Relaxed point defects in Gd8Si4O19 (P21)

Each is one defect in a periodic cell, named by the atoms that it adds and removes. Nearby atoms may have rearranged, and its site needn't be the most stable one. Unless it was free, the lattice is the bulk crystal's, which may come from another functional.

One Si vacancy (Gd32O76Si15), relaxed in r2SCAN:
123
Lattice="9.0815 -7.119 0.0044 -9.0815 -7.119 -0.0044 4.1273 -14.238 -12.7664" pbc="T T T"
Gd 8.832 -24.002 -12.739
O 3.156 -21.786 -12.712
O 12.19 -21.614 -12.725
Gd -0.612 -20.452 -12.682
Gd 8.414 -20.449 -12.653
O 2.086 -24.417 -12.074
O 2.056 -17.282 -12.073
Gd 4.845 -20.209 -11.663
Gd -4.218 -20.251 -11.591
O 0.233 -22.237 -11.528
O 9.404 -22.102 -11.537
Si 5.359 -17.08 -11.479
O 0.201 -18.841 -11.237
O 9.187 -18.703 -11.236
O 7.009 -16.8 -11.208
O -1.692 -16.786 -11.045
O -2.048 -20.499 -10.88
Si 1.728 -18.393 -10.895
Si 10.764 -18.404 -10.907
O 7.009 -20.444 -10.828
O 11.647 -19.725 -10.777
O 2.713 -19.655 -10.73
Gd 2.314 -22.419 -10.632
Gd 2.352 -15.258 -10.631
O -3.968 -18.509 -10.352
O 5.172 -18.29 -10.28
O 4.396 -21.51 -9.842
Gd -1.212 -15.157 -9.711
Gd 7.844 -15.089 -9.685
O 4.281 -14.214 -9.679
Gd -1.832 -18.531 -9.649
O 10.947 -17.462 -9.594
O 1.885 -17.448 -9.575
Gd 7.368 -18.638 -9.501
O 0.991 -21.813 -8.92
O 1.016 -14.717 -8.857
Gd 3.824 -11.628 -8.577
Gd 3.765 -18.7 -8.486
Si 4.509 -22.047 -8.311
O 8.263 -16.903 -8.315
O -0.788 -16.892 -8.225
O -5.531 -16.202 -8.216
Si 4.488 -14.908 -8.231
O -0.947 -20.357 -8.056
O 3.586 -16.223 -8.13
O -0.912 -13.205 -7.983
O -3.015 -15.207 -7.895
O 6.069 -15.203 -7.928
Si 0.617 -20.699 -7.759
Si 0.656 -13.584 -7.713
O 1.582 -19.432 -7.637
O 5.945 -18.623 -7.644
O 1.606 -12.3 -7.637
O 5.94 -11.459 -7.64
Gd 1.321 -16.714 -7.393
Gd 1.361 -9.623 -7.437
O 4.112 -20.807 -7.289
O 4.148 -13.705 -7.164
Gd -2.197 -16.896 -6.465
Gd 6.826 -16.892 -6.494
O 0.888 -14.478 -6.365
O 9.906 -14.514 -6.432
O 3.27 -18.168 -6.306
Gd -2.745 -13.35 -6.328
Gd 6.347 -13.296 -6.339
O 3.302 -10.984 -6.34
O -0.061 -10.155 -5.714
O -0.001 -17.257 -5.565
Gd -6.338 -13.232 -5.398
Gd 2.788 -13.103 -5.39
O 2.513 -8.769 -5.187
O 2.478 -15.958 -5.086
O 7.204 -15.067 -5.124
O -1.802 -15.043 -5.086
Si 3.503 -10.02 -5.053
Si 3.427 -17.232 -4.99
O -1.933 -11.658 -4.805
O 7.168 -11.658 -4.815
O -4.09 -9.726 -4.68
O 5.058 -9.635 -4.72
O -4.202 -13.39 -4.49
O 4.941 -13.323 -4.466
O 9.682 -12.608 -4.462
Si -0.369 -11.262 -4.543
Si 8.73 -11.315 -4.47
O 0.628 -12.505 -4.435
Gd 0.275 -8.12 -4.329
Gd 0.379 -15.217 -4.231
O 3.168 -11.101 -3.856
O -6.013 -11.239 -3.839
Gd 5.871 -7.951 -3.254
Gd -3.271 -7.948 -3.286
O 2.307 -13.867 -3.216
O -0.117 -10.347 -3.217
Gd -3.801 -11.567 -3.092
O 2.061 -7.069 -3.104
Gd 5.39 -11.521 -3.042
O 8.925 -10.571 -3.037
O -0.986 -14.537 -2.479
O -1.038 -7.717 -2.473
Gd 1.789 -11.707 -2.227
Gd 1.671 -4.784 -2.134
O 6.281 -9.75 -1.956
O -7.67 -8.852 -1.96
Si 2.427 -14.748 -1.854
O -2.919 -9.819 -1.941
Si 2.391 -7.88 -1.723
O -2.836 -6.166 -1.568
O -2.863 -13.129 -1.522
O 1.579 -9.265 -1.496
O -5.106 -8.06 -1.538
O 4.011 -8.077 -1.534
O 3.906 -11.519 -1.259
Si -1.186 -6.489 -1.296
O 3.839 -4.439 -1.272
Si -1.291 -13.499 -1.238
Gd -0.816 -9.655 -1.15
Gd -0.68 -2.393 -1.051
O -0.329 -12.181 -1.042
O -6.985 -6.484 -0.718
O 2.064 -6.689 -0.624
Gd -4.373 -9.795 -0.096
O 1.049 -3.888 -0.06
